Relaxed structures from a DFT study of interstitial H near the interface of amorphous SiO2 on amorphous InGaZnO4

They can include metastable forms and reference structures, such as a clean host or a free molecule. Learned potentials proposed many of the starting structures, and made any amorphous part.

A periodic cell (Ga20HIn20O150Si35Zn20, charge -1), relaxed in HSE06:
246
Lattice="11 0 0 0 11 0 0 0 26.3236" pbc="T T T"
Si 9.329 10.067 0.104
O 7.646 9.964 0.192
O 9.804 0.533 0.401
O 6.816 1.897 0.399
O 4.734 3.697 0.53
O 1.525 7.666 0.457
Zn 8.912 2.146 0.576
Zn 0.706 5.705 0.586
Ga 6.315 0.178 0.717
O 2.111 2.542 0.683
H 2.524 5.329 0.664
In 5.299 5.768 0.832
O 2.282 10.576 0.823
O 9.686 6.061 0.998
O 6.666 7.383 1.087
O 9.976 9.037 1.194
Zn 2.834 4.071 1.821
In 8.633 7.537 1.865
Ga 0.878 8.7 1.932
In 1.918 1.085 2.192
O 9.007 3.193 2.194
O 0.896 4.713 2.393
O 6.023 10.783 2.471
O 4.385 5.462 2.693
Zn 4.568 9.408 2.728
O 2.707 8.473 2.848
Ga 10.591 3.583 2.971
O 10.961 7.501 3.149
O 0.739 10.264 3.093
O 5.981 2.833 3.216
O 0.41 1.99 3.358
O 3.085 2.593 3.397
O 3.492 10.955 3.399
Zn 7.823 2.448 3.461
O 8.137 8.516 3.646
Zn 3.649 6.988 3.728
Ga 5.533 4.513 3.79
Zn 7.373 10.271 3.84
In 5.007 1.216 4.018
O 7.012 5.593 3.99
Zn 0.744 5.892 3.971
Ga 2.208 9.853 4.149
O 8.528 0.806 4.24
O 5.12 8.24 4.284
O 10.251 4.48 4.617
In 10.609 0.593 4.657
Zn 6.811 7.389 4.835
In 9.907 8.155 4.801
O 2.402 6.165 4.965
Ga 2.506 2.22 5.114
O 6.154 10.904 5.277
O 1.699 0.572 5.407
O 4.734 4.569 5.464
In 8.341 4.932 5.467
O 7.247 3.137 5.643
O 2.571 9.023 5.717
O 10.525 9.826 5.741
O 4.2 1.883 5.897
O 8.56 6.965 5.891
Zn 5.043 9.319 5.975
O 0.16 7 6.129
O 10.053 1.821 6.333
O 1.837 3.549 6.27
Ga 3.123 4.97 6.283
In 7.875 1.217 6.352
Zn 10.82 3.617 6.374
Ga 1.876 7.511 6.508
Ga 5.608 3.504 6.741
O 6.193 7.946 6.986
In 1.944 10.48 7.241
O 9.402 4.783 7.361
O 2.965 6.361 7.467
Ga 9.976 6.629 7.526
O 8.14 10.497 7.472
Ga 4.447 0.967 7.615
O 6.073 1.815 7.626
Zn 10.004 9.82 7.611
O 4.221 10.144 7.561
O 6.551 4.897 7.696
O 3.96 3.869 7.905
Ga 7.5 8.83 7.906
O 2.703 1.236 8.195
O 1.571 8.616 8.197
O 9.192 8.126 8.307
Zn 10.301 1.632 8.353
Ga 2.348 3.002 8.429
Zn 5.666 6.611 8.389
O 8.431 2.212 8.474
O 0.277 10.969 8.471
Ga 7.927 4.016 8.624
O 0.514 3.241 8.728
O 0.326 6.163 8.812
Ga 6.751 1.476 9.41
In 2.266 6.955 9.403
O 4.33 7.625 9.513
O 6.812 9.12 9.61
O 4.982 0.699 9.708
Ga 10.748 4.665 9.656
In 4.714 9.611 9.69
Zn 4.775 4.063 9.81
O 6.572 3.297 9.946
O 8.919 4.834 9.979
Zn 0.898 9.621 9.984
O 3.064 3.002 10.242
O 6.298 6.145 10.444
O 3.483 5.543 10.576
O 7.628 0.719 10.84
O 2.83 10.1 10.757
In 8.315 9.7 10.887
O 10.283 10.317 10.879
In 3.138 1.103 10.99
O 1.373 7.972 11.106
Ga 7.921 5.82 11.239
O 0.516 4.942 11.323
Ga 4.773 6.721 11.313
O 9.762 2.462 11.463
Zn 2.351 4.268 11.524
O 8.986 7.237 11.692
In 7.736 2.648 11.802
Ga 10.584 0.858 11.876
O 1.279 1.549 12.009
O 4.737 8.461 12.078
In 0.12 6.878 12.35
O 5.731 2.486 12.374
Zn 10.566 3.804 12.619
O 7.596 4.61 12.593
In 2.689 8.892 12.723
O 7.566 9.472 12.808
O 3.615 1.118 13.063
O 4.572 5.687 13.075
O 9.936 0.011 13.449
O 2.195 6.836 13.391
Si 5.122 1.52 13.55
O 2.463 4.151 13.46
Zn 8.512 7.893 13.526
Ga 5.754 9.176 13.526
O 5.933 0.115 13.679
O 10.252 5.463 13.659
O 10.404 8.352 13.721
Zn 7.913 0.187 13.757
O 1.375 10.091 13.778
In 5.958 4.203 13.897
Si 3.127 5.603 13.894
In 1.925 2.043 14.001
O 8.243 2.078 14.025
O 10.877 2.664 14.158
Si 10.844 9.839 14.172
O 6.68 7.755 14.412
O 4.099 9.205 14.526
O 5.112 2.522 14.789
Si 9.487 2.523 14.986
Si 9.778 5.427 15.199
O 8.673 6.613 15.422
O 6.367 5.294 15.519
O 3.438 5.623 15.482
O 9.119 3.999 15.557
Si 7.03 6.713 15.621
O 10.38 9.991 15.736
O 2.122 1.979 15.974
O 0.059 5.679 16.132
Si 4.085 9.678 16.087
O 9.752 1.522 16.222
O 5.403 10.587 16.296
O 2.775 10.495 16.523
O 7.916 10.767 16.483
Si 9.524 10.989 16.669
Si 3.616 5.113 17.012
O 6.687 7.381 17.046
Si 2.493 0.979 17.147
O 4.406 3.73 17.073
O 4.26 8.442 17.095
Si 6.531 0.183 17.258
O 6.325 1.779 17.413
O 2.119 4.967 17.628
Si 0.604 5.522 17.629
Si 5.298 7.486 17.872
O 3.803 1.411 18.015
Si 4.974 2.522 17.951
O 4.487 6.102 17.958
O 1.296 0.89 18.227
O 9.941 10.753 18.2
O 0.581 7.015 18.264
O 10.626 4.55 18.479
O 6.5 10.528 18.733
Si 10.947 0.697 19.058
O 10.129 2.072 19.271
O 5.775 8.069 19.312
O 5.361 3.092 19.421
O 2.62 8.121 19.583
Si 10.381 3.582 19.748
Si 1.176 7.397 19.702
Si 5.903 9.59 19.897
O 4.378 9.955 20.313
O 0.288 0.034 20.479
O 3.149 4.019 20.464
O 1.369 6.035 20.529
O 0.194 8.408 20.488
O 0.688 3.534 20.681
Si 4.729 3.846 20.686
O 9.138 4.107 20.654
Si 3.36 8.826 20.847
O 5.302 5.351 20.88
Si 1.799 4.599 21.099
O 6.767 9.75 21.237
Si 0.64 9.723 21.338
O 4.083 7.658 21.712
O 2.215 9.589 21.69
O 4.995 2.987 22.022
Si 5.044 6.409 22.076
Si 8.843 3.968 22.241
O 6.5 6.966 22.439
O 7.572 3.017 22.474
O 1.923 4.79 22.683
O 10.879 9.788 22.736
O 6.127 0.809 22.828
O 8.933 8.035 22.819
Si 6.815 10.349 22.761
O 8.558 5.415 22.938
Si 6.158 2.405 22.973
O 10.169 3.428 22.975
O 8.397 10.602 23.052
Si 7.893 6.874 23.212
O 4.382 5.589 23.326
Si 9.47 9.457 23.408
O 6.184 9.35 23.83
Si 2.91 5.154 23.899
O 5.87 2.847 24.497
Si 10.607 3.467 24.54
O 2.373 6.508 24.627
O 0.786 2.386 24.741
O 2.976 3.786 24.773
O 7.658 6.912 24.818
O 2.872 9.2 25.047
O 9.695 9.402 24.994
O 3.061 1.022 25.071
O 10.942 4.951 25.131
O 9.196 3.192 25.326
Si 2.275 2.437 25.399
In 6.223 8.445 25.633
In 8.789 5.291 25.693
Si 2.75 7.691 25.682
Si 3.237 10.583 25.856
Si 6.046 3.21 26.065
O 4.314 7.363 26.148
O 6.926 4.577 26.268
O 4.845 10.372 26.264

A periodic cell (Ga20HIn20O150Si35Zn20, net moment 1 μB), relaxed in HSE06:
246
Lattice="11 0 0 0 11 0 0 0 26.3236" pbc="T T T"
Si 8.866 10.091 0.112
O 5.653 1.748 0.285
O 4.384 4.108 0.308
O 4.389 9.975 0.251
O 6.812 4.232 0.433
O 1.543 7.332 0.578
Zn 9.781 1.969 0.72
O 2.309 2.385 0.654
Zn 0.323 5.776 0.721
Ga 6.593 0.339 0.766
O 8.506 0.543 0.816
O 1.796 10.153 0.766
In 5.413 5.835 0.911
H 0.075 1.09 1.044
O 6.475 7.559 1.085
O 9.575 9.085 1.117
O 9.437 5.987 1.237
Zn 3.065 3.878 1.872
In 8.394 7.585 1.886
Ga 1.173 8.695 1.949
In 1.674 0.926 2.023
O 9.391 3.171 2.198
O 1.171 4.741 2.241
Zn 4.526 9.582 2.315
O 6.105 10.838 2.451
O 4.459 5.489 2.719
O 2.856 8.555 2.861
O 3.428 0.128 3.144
Ga 10.903 3.644 3.054
O 0.132 7.559 3.066
O 6.225 2.899 3.205
O 0.765 10.276 3.196
Zn 8.033 2.401 3.255
O 3.431 2.819 3.457
O 0.804 2.137 3.653
O 8.213 8.576 3.718
Ga 5.649 4.543 3.804
Zn 3.876 7.1 3.761
In 5.042 1.318 3.858
Zn 0.956 5.997 3.894
Zn 7.393 10.322 3.875
O 7.13 5.669 3.952
O 8.652 0.845 4.234
O 5.276 8.358 4.229
Ga 2.346 9.997 4.176
O 10.479 4.613 4.592
In 10.05 8.214 4.728
In 10.717 0.629 4.75
O 2.558 6.243 4.927
Zn 6.899 7.44 4.892
Ga 2.515 2.3 4.964
O 6.165 0.061 5.256
O 1.889 0.579 5.428
In 8.503 4.976 5.373
O 4.905 4.705 5.494
O 2.776 9.08 5.697
O 4.279 1.985 5.794
O 7.345 3.256 5.773
O 10.722 9.825 5.76
O 8.728 6.996 5.89
Zn 5.093 9.363 5.908
O 0.289 7.067 6.095
O 1.95 3.598 6.232
Ga 3.241 5.015 6.247
In 7.904 1.298 6.328
O 10.126 1.924 6.325
Zn 10.956 3.705 6.415
Ga 2.006 7.573 6.454
Ga 5.71 3.592 6.776
O 6.303 7.983 6.922
Ga 4.559 1.018 7.343
O 9.469 4.817 7.333
In 2.091 10.524 7.263
O 8.3 10.511 7.264
O 3.063 6.412 7.435
Ga 10.062 6.691 7.473
Zn 10.143 9.855 7.607
O 4.39 10.212 7.567
O 6.119 1.86 7.735
O 6.578 4.937 7.847
Ga 7.603 8.915 7.801
O 4.038 3.925 7.864
O 2.915 1.263 8.228
O 1.666 8.668 8.167
Zn 10.367 1.681 8.319
O 9.269 8.182 8.336
O 0.406 0.059 8.43
Ga 2.453 3.027 8.375
Zn 5.752 6.709 8.366
O 8.489 2.213 8.543
Ga 8.033 4.037 8.593
O 0.613 3.289 8.66
O 0.391 6.201 8.781
In 2.348 6.989 9.355
O 4.409 7.726 9.475
O 6.94 9.286 9.495
Ga 6.817 1.502 9.573
Ga 10.854 4.689 9.647
Zn 4.88 4.13 9.716
In 4.835 9.696 9.703
Zn 1.012 9.65 9.938
O 9.009 4.854 9.97
O 5.161 0.699 10.053
O 6.649 3.342 10.054
O 3.146 3.066 10.206
O 6.423 6.341 10.414
O 3.631 5.602 10.504
O 2.875 10.132 10.741
O 10.319 10.296 10.699
In 8.526 9.313 10.782
In 3.193 1.146 10.883
O 7.829 0.865 11.059
O 1.465 8.002 11.072
Ga 8.022 5.919 11.152
Ga 4.853 6.828 11.248
O 0.676 4.998 11.273
O 9.987 2.619 11.376
Zn 2.547 4.338 11.515
Ga 10.56 0.883 11.631
O 9.107 7.324 11.601
In 7.973 2.887 11.78
O 1.312 1.411 11.909
O 4.792 8.535 12.05
In 0.263 6.875 12.329
O 5.793 2.656 12.531
O 7.656 4.801 12.567
Zn 10.989 3.775 12.664
In 2.747 8.987 12.679
O 7.581 9.376 12.651
O 3.665 1.128 13.016
Zn 7.932 0.289 13.075
O 4.606 5.837 13.05
O 9.967 0.038 13.235
O 2.463 4.329 13.411
O 2.239 7.007 13.422
Si 5.154 1.476 13.494
Ga 5.817 9.192 13.502
O 6.009 0.128 13.583
O 10.36 5.458 13.598
Zn 8.58 7.928 13.55
O 10.484 8.396 13.604
O 8.304 2.105 13.836
In 6.016 4.441 13.808
O 1.371 10.225 13.846
Si 3.144 5.727 13.876
In 1.763 1.427 13.977
Si 10.787 9.901 14.075
O 10.956 2.566 14.167
O 6.745 7.863 14.502
O 4.115 9.297 14.479
O 5.277 2.593 14.686
Si 9.491 2.489 14.882
Si 9.835 5.402 15.122
O 8.739 6.616 15.324
O 9.135 3.984 15.418
O 6.411 5.357 15.514
O 3.492 5.73 15.458
O 10.186 10.001 15.578
Si 7.112 6.763 15.655
O 2.293 1.83 15.851
O 9.625 1.495 16.143
O 0.073 5.619 16.112
Si 4.122 9.697 16.066
O 5.339 10.748 16.223
O 2.79 10.401 16.634
Si 9.421 10.969 16.626
O 7.829 10.726 16.674
O 4.404 3.749 16.962
Si 3.646 5.165 16.97
O 4.442 8.437 16.996
Si 2.534 0.94 17.149
O 6.827 7.329 17.136
Si 6.431 0.248 17.295
O 6.299 1.859 17.411
O 2.157 5.007 17.595
Si 0.6 5.432 17.614
Si 4.949 2.603 17.946
O 4.543 6.111 17.938
Si 5.388 7.481 17.882
O 3.795 1.472 18.033
O 10.029 10.659 18.077
O 1.295 0.948 18.173
O 0.437 6.88 18.321
O 10.704 4.348 18.411
O 6.186 10.621 18.758
Si 10.966 0.605 18.993
O 10.083 1.929 19.256
O 5.738 8.111 19.332
O 5.315 3.248 19.381
Si 10.423 3.427 19.711
O 2.44 7.904 19.707
Si 0.961 7.25 19.79
Si 5.658 9.637 19.914
O 4.094 9.847 20.29
O 0.323 10.898 20.386
O 3.151 4.242 20.452
O 10.977 8.297 20.524
O 0.754 3.325 20.625
O 9.215 4.003 20.619
Si 4.722 3.982 20.678
O 1.053 5.896 20.652
Si 3.172 8.688 20.926
O 5.387 5.437 20.956
Si 1.717 4.507 21.113
Si 0.459 9.617 21.343
O 6.466 9.906 21.267
O 4.011 7.614 21.802
O 2.002 9.387 21.797
O 4.945 3.066 21.983
Si 8.823 4.017 22.186
Si 5.006 6.406 22.199
O 7.532 3.089 22.437
O 8.55 5.541 22.637
O 1.831 4.577 22.708
O 10.585 9.819 22.659
O 6.377 7.006 22.778
Si 6.496 10.439 22.812
O 5.975 0.966 22.981
Si 6.103 2.562 22.991
O 10.075 3.485 23.069
O 8.086 10.57 23.1
O 4.265 5.481 23.329
Si 7.832 6.739 23.438
O 8.766 8.06 23.39
Si 9.269 9.592 23.533
O 5.686 9.479 23.792
Si 2.883 4.84 23.89
O 5.896 3.205 24.468
O 3.012 3.367 24.585
Si 10.503 3.394 24.623
O 0.688 2.31 24.835
O 2.246 6.023 24.817
O 7.57 6.375 24.982
O 2.606 8.837 24.994
O 9.673 10.033 25.045
O 2.746 0.626 25.107
O 10.744 4.838 25.346
Si 2.222 2.169 25.367
O 9.177 2.906 25.461
In 5.725 8.546 25.58
Si 2.629 7.343 25.67
Si 2.902 10.191 25.887
In 8.612 4.916 26.038
Si 5.67 3.248 26.077
O 4.203 7.139 26.063
O 7.252 9.833 26.149

A periodic cell (Ga40HIn40O300Si70Zn40, charge +1), relaxed in HSE06:
491
Lattice="11 11 0 -11 11 0 0 0 26.3236" pbc="T T T"
O -4.12 4.562 0.01
O 9.627 11.606 0.02
O -4.178 15.601 0.001
O -3.381 9.992 0.15
Si -1.692 10.099 0.08
O -1.264 11.575 0.392
O -4.303 12.936 0.415
O 6.619 12.934 0.395
O 1.519 7.475 0.512
O -6.404 14.778 0.527
O 4.607 14.848 0.528
O 1.599 18.515 0.544
Zn 0.413 5.792 0.622
Zn -2.164 13.181 0.596
Zn 8.624 13.29 0.603
Zn 0.379 16.866 0.646
O 2.162 2.473 0.739
Ga -4.711 11.187 0.715
Ga 6.115 11.198 0.673
O 2.203 13.491 0.727
O -8.806 10.434 0.836
O 2.017 10.431 0.792
In 5.319 5.831 0.883
In -5.586 5.844 0.951
O -1.494 6.033 0.983
O -1.535 17.163 1
O -4.326 7.489 1.125
O 6.501 7.561 1.084
O -1.008 9.068 1.158
O -1.409 20.26 1.238
In -2.348 7.608 1.89
Ga 0.934 8.744 1.897
In -2.555 18.651 1.873
Zn 2.994 3.876 1.991
Zn 2.998 14.889 1.986
Ga 1.244 19.67 2.028
O -1.949 3.146 2.221
O 1.043 4.702 2.191
In -8.998 11.994 2.246
In 1.897 12.004 2.196
O -1.943 14.257 2.182
O 1.047 15.746 2.184
O 6.07 10.755 2.427
O -4.891 10.793 2.479
O 4.324 5.408 2.669
Zn 4.651 9.356 2.736
O 4.36 16.408 2.701
O 2.729 8.463 2.821
Zn -6.257 9.385 2.812
Ga -0.293 3.558 2.875
O -8.088 8.466 2.901
Ga -0.3 14.612 2.873
O -0.026 7.475 3.066
O -10.13 10.214 3.122
O 0.75 10.245 3.142
O 0.114 18.515 3.062
O 6.004 13.818 3.182
O -4.991 13.852 3.185
O 0.422 1.925 3.252
O 3.52 10.933 3.291
O 0.436 13 3.296
O -7.402 10.949 3.388
O 3.126 13.536 3.441
O -7.883 13.536 3.457
Zn -3.12 13.513 3.484
Zn 7.858 13.479 3.565
O 8.15 8.527 3.708
O -2.796 8.557 3.666
Zn 3.661 6.994 3.757
Ga -5.428 15.527 3.794
Ga 5.587 15.49 3.81
Zn 3.772 17.97 3.848
O -3.948 5.593 3.939
Zn 0.799 5.893 3.909
Zn -3.526 10.312 3.865
Zn 7.416 10.294 3.86
O -3.967 16.627 3.938
Zn 0.846 16.894 3.93
In 5.028 12.191 4.007
Ga 2.265 9.849 4.145
In -5.889 12.214 4.055
Ga -8.674 9.907 4.245
O -2.413 11.861 4.25
O -5.773 8.205 4.339
O 5.147 8.191 4.272
O 8.576 11.807 4.272
O -0.619 4.484 4.496
O -0.612 15.527 4.505
In -0.335 0.603 4.669
In -0.334 11.623 4.668
In -0.999 19.148 4.722
In -1.003 8.178 4.775
O 2.427 6.117 4.929
Zn -4.093 7.386 4.896
Zn 6.854 7.391 4.925
O 2.467 17.123 4.956
O 6.136 10.864 5.234
Ga -8.392 13.2 5.208
Ga 2.58 13.21 5.183
O -4.779 10.884 5.284
In -2.554 4.934 5.392
O -9.215 11.547 5.407
O 1.772 11.558 5.383
In -2.565 15.937 5.381
O -6.222 15.569 5.455
O 4.793 15.568 5.469
O 7.338 14.147 5.576
O -3.679 14.16 5.586
O -8.303 9.001 5.749
O 2.659 9.012 5.697
O -0.424 9.845 5.738
O -0.397 20.812 5.69
O -2.357 6.949 5.827
O -2.341 17.944 5.83
O -6.7 12.879 5.922
O 4.28 12.882 5.901
Zn -5.872 9.314 6.037
Zn 5.052 9.304 5.976
O 0.221 7.01 6.091
O 0.232 18.01 6.077
O -0.848 1.852 6.313
O 1.896 3.555 6.267
Ga 3.172 4.982 6.29
O -0.859 12.86 6.322
O 1.89 14.562 6.265
Ga 3.184 15.969 6.316
Zn -0.095 3.649 6.361
In -3.033 12.258 6.381
In 7.977 12.258 6.389
Zn -0.103 14.656 6.356
Ga 1.917 7.534 6.522
Ga 1.922 18.521 6.537
Ga -5.335 14.524 6.75
Ga 5.665 14.512 6.755
O -4.717 7.944 7.011
O 6.264 7.943 6.953
In 2.015 10.486 7.248
O -1.516 4.782 7.285
In -8.951 10.474 7.295
O -1.528 15.78 7.285
O 3.029 6.388 7.442
O 8.217 10.493 7.412
Ga -0.956 6.627 7.502
O -2.797 10.52 7.484
O 3.029 17.377 7.468
Ga -0.966 17.628 7.475
Zn -0.931 9.827 7.617
O 4.262 10.147 7.567
O -6.715 10.157 7.597
Ga 4.521 11.967 7.646
O -4.84 12.844 7.618
O 6.155 12.825 7.6
Zn -0.917 20.803 7.57
O -4.374 4.897 7.667
Ga -6.462 11.977 7.694
O -4.385 15.912 7.673
Ga 7.559 8.848 7.89
Ga -3.434 8.857 7.94
O -6.983 14.896 7.908
O 4.018 14.883 7.908
O 1.605 8.62 8.168
O -8.235 12.273 8.169
O 2.758 12.266 8.154
O 1.601 19.612 8.186
O -1.744 8.122 8.267
O -1.752 19.122 8.252
Zn -0.609 1.646 8.359
Zn -5.272 6.626 8.42
Zn 5.716 6.625 8.396
O -10.662 10.969 8.443
Zn -0.613 12.657 8.361
O 8.51 13.221 8.444
Ga 2.416 3.029 8.47
O 0.345 10.983 8.461
O -2.489 13.232 8.455
Ga 2.41 14.017 8.467
Ga -3.015 4.021 8.612
Ga -3.017 15.032 8.609
O 0.579 3.256 8.742
O 0.579 14.262 8.744
O 0.397 6.154 8.771
O 0.387 17.163 8.76
In 2.31 6.976 9.4
Ga -4.163 12.49 9.416
Ga 6.808 12.483 9.412
In 2.307 17.968 9.414
O -6.633 7.646 9.52
O 4.371 7.643 9.498
O -4.126 9.123 9.638
O 6.866 9.135 9.585
Ga -0.2 4.685 9.659
In 4.765 9.622 9.719
O -5.951 11.721 9.69
O 5.033 11.717 9.669
Ga -0.203 15.695 9.651
In -6.22 9.621 9.762
Zn -6.153 15.089 9.842
Zn 4.84 15.085 9.846
O -2.034 4.9 9.923
O -4.357 14.31 9.935
O 6.638 14.303 9.926
O -2.035 15.903 9.925
Zn 0.937 9.655 10.001
Zn 0.924 20.643 10.003
O -7.866 14.02 10.26
O 3.13 14.013 10.257
O -4.696 6.125 10.431
O -4.696 17.132 10.431
O 3.504 5.563 10.568
O 3.507 16.554 10.575
O 2.87 10.126 10.747
O -8.132 10.131 10.752
O 10.308 10.358 10.85
O 7.671 11.72 10.835
In -2.633 9.695 10.942
In 8.356 9.686 10.908
O -0.682 10.357 10.86
O -3.321 11.725 10.853
In -7.839 12.127 11.024
In 3.163 12.121 11.02
O 1.397 7.997 11.09
O 1.397 18.998 11.096
Ga -3.053 5.837 11.219
Ga -3.055 16.838 11.217
O 0.544 4.973 11.325
Ga -6.209 6.734 11.325
Ga 4.791 6.734 11.321
O 0.544 15.979 11.319
O -1.221 2.506 11.439
O -1.219 13.51 11.445
Zn 2.38 4.29 11.528
Zn 2.374 15.281 11.527
O -2.016 7.275 11.681
O -2.012 18.274 11.674
In 7.752 13.648 11.822
In -3.245 13.655 11.831
Ga -0.405 0.897 11.86
Ga -0.403 11.902 11.864
O 1.292 1.588 11.998
O 1.296 12.59 11.998
O -6.237 8.492 12.067
O 4.757 8.485 12.061
O 5.73 13.496 12.346
In 0.139 6.908 12.351
O -5.267 13.502 12.358
In 0.14 17.907 12.352
Zn -0.423 3.838 12.618
O -3.391 4.629 12.569
Zn -0.419 14.842 12.618
O -3.389 15.636 12.576
In -8.295 8.913 12.74
In 2.703 8.91 12.736
O -3.419 9.482 12.844
O 7.577 9.477 12.813
O 4.576 5.711 13.076
O -7.379 12.143 13.084
O 3.623 12.138 13.081
O 4.581 16.713 13.078
O 2.2 6.857 13.385
O -1.062 11.041 13.422
O 9.938 11.037 13.418
O 2.204 17.859 13.382
O 2.468 4.171 13.459
Ga -5.239 9.198 13.545
Ga 5.759 9.195 13.531
Si 5.137 12.541 13.543
O 2.473 15.172 13.458
Zn -2.485 18.894 13.538
O -0.758 5.497 13.648
Zn -2.485 7.889 13.552
Si -5.866 12.546 13.553
O -0.591 8.38 13.7
O -5.063 11.135 13.674
O 5.941 11.13 13.66
O -0.745 16.496 13.656
O -0.591 19.38 13.698
O -9.626 10.124 13.761
O 1.375 10.122 13.759
Zn -3.083 11.197 13.782
Zn 7.919 11.19 13.759
Si 3.128 5.622 13.899
In -5.025 15.232 13.894
In 5.978 15.23 13.893
Si 3.131 16.624 13.897
In 1.92 2.067 14.007
O -2.759 13.094 14.008
In 1.922 13.067 14.004
O 8.241 13.089 14.002
O -0.13 2.684 14.149
Si -0.158 9.87 14.153
O -0.127 13.687 14.15
Si -0.158 20.868 14.151
O -4.338 7.772 14.427
O 6.669 7.779 14.42
O -6.915 9.22 14.52
O 4.087 9.217 14.514
O 5.15 13.546 14.778
O -5.861 13.553 14.786
Si -1.522 2.54 14.973
Si -1.519 13.544 14.976
Si -1.239 5.445 15.189
Si -1.234 16.447 15.194
O -2.34 6.637 15.417
O -2.336 17.639 15.41
O -1.905 4.017 15.531
O -4.638 5.309 15.527
O 3.421 5.641 15.487
O -1.904 15.02 15.534
O -4.639 16.316 15.523
O 3.42 16.647 15.486
Si -3.987 6.732 15.636
Si -3.981 17.736 15.628
O -0.643 10.015 15.71
O -0.645 21.012 15.707
O -8.898 12.994 15.978
O 2.112 12.996 15.973
O 0.04 5.678 16.128
Si -6.942 9.688 16.086
Si 4.062 9.693 16.078
O 0.034 16.676 16.146
O -1.272 1.537 16.209
O -1.271 12.54 16.211
O -5.623 10.597 16.285
O 5.374 10.615 16.267
O -8.256 10.503 16.521
O 2.747 10.503 16.517
O -3.109 10.778 16.475
O 7.889 10.778 16.469
Si 9.498 11 16.649
Si -1.499 11.004 16.653
Si 3.589 5.123 17.016
Si 3.588 16.121 17.012
O -4.336 7.39 17.066
O 6.675 7.393 17.059
O -6.767 8.451 17.093
O 4.25 8.462 17.09
Si -8.536 11.988 17.148
Si 2.47 11.989 17.143
O -6.623 14.739 17.079
O 4.382 14.739 17.059
Si 6.501 11.197 17.238
Si -4.496 11.19 17.251
O -4.699 12.786 17.404
O 6.307 12.793 17.406
O 2.09 4.974 17.635
Si 0.568 5.513 17.629
O 2.092 15.958 17.632
Si 0.576 16.511 17.642
Si -5.734 7.495 17.878
Si 5.277 7.496 17.87
Si -6.052 13.522 17.942
Si 4.95 13.529 17.933
O 4.459 6.116 17.959
O -7.222 12.41 18.012
O 3.784 12.414 18.008
O 4.454 17.11 17.964
O 9.918 10.75 18.178
O -1.081 10.763 18.182
O -9.738 11.917 18.228
O 1.268 11.92 18.221
O 0.521 6.997 18.282
O 0.559 18.001 18.281
O -0.418 4.537 18.474
O -0.407 15.553 18.51
O -4.549 10.537 18.73
O 6.442 10.532 18.711
Si -0.093 0.702 19.042
Si -0.083 11.708 19.044
O -0.944 2.06 19.269
O -5.278 8.083 19.326
O 5.737 8.074 19.322
O -0.917 13.072 19.284
O -5.664 14.074 19.421
O 5.328 14.102 19.408
O 2.56 8.117 19.582
O 2.583 19.117 19.613
Si -0.676 3.568 19.736
Si 1.125 7.379 19.713
Si 1.144 18.384 19.719
Si -0.674 14.579 19.77
Si -5.151 9.609 19.896
Si 5.847 9.604 19.879
O 4.323 9.945 20.321
O -6.674 9.967 20.337
O 3.1 3.971 20.457
O 1.341 6.016 20.543
O 0.144 8.383 20.512
O -10.755 11.034 20.466
O 0.259 11.024 20.456
O 3.083 14.977 20.454
O 0.149 19.394 20.493
O 1.339 17.031 20.564
O 0.631 3.501 20.666
O -1.892 4.108 20.687
O 0.618 14.53 20.725
Si -6.317 14.819 20.673
Si 4.668 14.85 20.655
O -1.916 15.097 20.698
Si 3.299 8.819 20.844
O 5.2 16.369 20.85
O 5.228 5.334 20.87
Si -7.688 8.836 20.872
Si 1.748 4.56 21.072
Si 1.751 15.58 21.106
O -4.289 9.787 21.242
O 6.712 9.812 21.22
Si 0.592 9.72 21.325
Si 0.586 20.721 21.32
O 3.988 7.632 21.721
O -8.847 9.59 21.714
O 2.162 9.583 21.699
O -6.967 7.676 21.761
O -6.041 13.981 22.024
O 4.959 14.015 22.006
Si -6.012 6.409 22.063
Si 4.944 6.381 22.061
Si -2.179 3.969 22.267
Si -2.211 14.952 22.28
O -4.528 6.926 22.39
O 6.395 6.948 22.439
O -3.462 13.979 22.536
O 7.536 14.045 22.53
O 1.845 4.699 22.672
O -0.184 9.818 22.716
O 1.902 15.756 22.698
O -0.222 20.791 22.704
O -2.115 8.042 22.827
Si -4.257 10.355 22.771
Si 6.698 10.369 22.752
O -2.159 18.987 22.776
O -4.951 11.809 22.913
O 6.075 11.853 22.887
O -0.857 3.404 23.017
O -2.447 5.415 23.01
Si -4.902 13.408 23.003
Si 6.1 13.451 22.98
O -0.868 14.47 23.035
O -2.553 16.384 23.015
O 8.279 10.549 23.118
O -2.679 10.605 23.085
Si -3.158 6.882 23.191
Si -3.218 17.855 23.203
O 4.288 5.542 23.316
O 4.357 16.573 23.331
Si 9.378 9.404 23.35
Si -1.579 9.476 23.397
O -4.898 9.324 23.811
O 5.961 9.367 23.753
Si 2.836 5.049 23.875
Si 2.912 16.065 23.898
O -5.236 13.902 24.516
O 5.76 13.936 24.495
Si -0.475 3.448 24.589
Si -0.485 14.519 24.608
O 2.272 6.338 24.691
O 2.849 3.683 24.772
O -3.438 6.921 24.799
O 2.942 14.686 24.765
O 2.37 17.341 24.759
O -3.475 17.957 24.812
O 0.624 2.289 24.934
O 0.669 13.433 24.892
O 2.725 9.082 25.041
O -1.321 9.417 24.981
O -1.361 20.314 24.951
O -8.159 9.091 25.071
O -8.08 11.912 25.096
O 2.862 11.914 25.077
O -0.126 4.918 25.185
O -0.171 16.012 25.207
O -1.916 3.19 25.322
Si 2.195 2.349 25.449
Si 2.197 13.385 25.429
O -1.919 14.247 25.351
In 6.035 8.472 25.542
In -2.318 5.312 25.608
In -4.797 8.474 25.626
H -0.657 0.876 25.747
Si 2.668 7.57 25.663
In -2.349 16.328 25.664
Si 2.782 18.584 25.707
Si -7.817 10.483 25.876
Si 3.03 10.477 25.853
O 4.232 7.272 26.099
Si -5.078 14.242 26.086
Si 5.894 14.278 26.061
O -6.668 7.305 26.184
O 7.444 10.126 26.234
Si 9.085 10.029 26.276
O 4.632 10.326 26.313
O -6.213 10.357 26.3
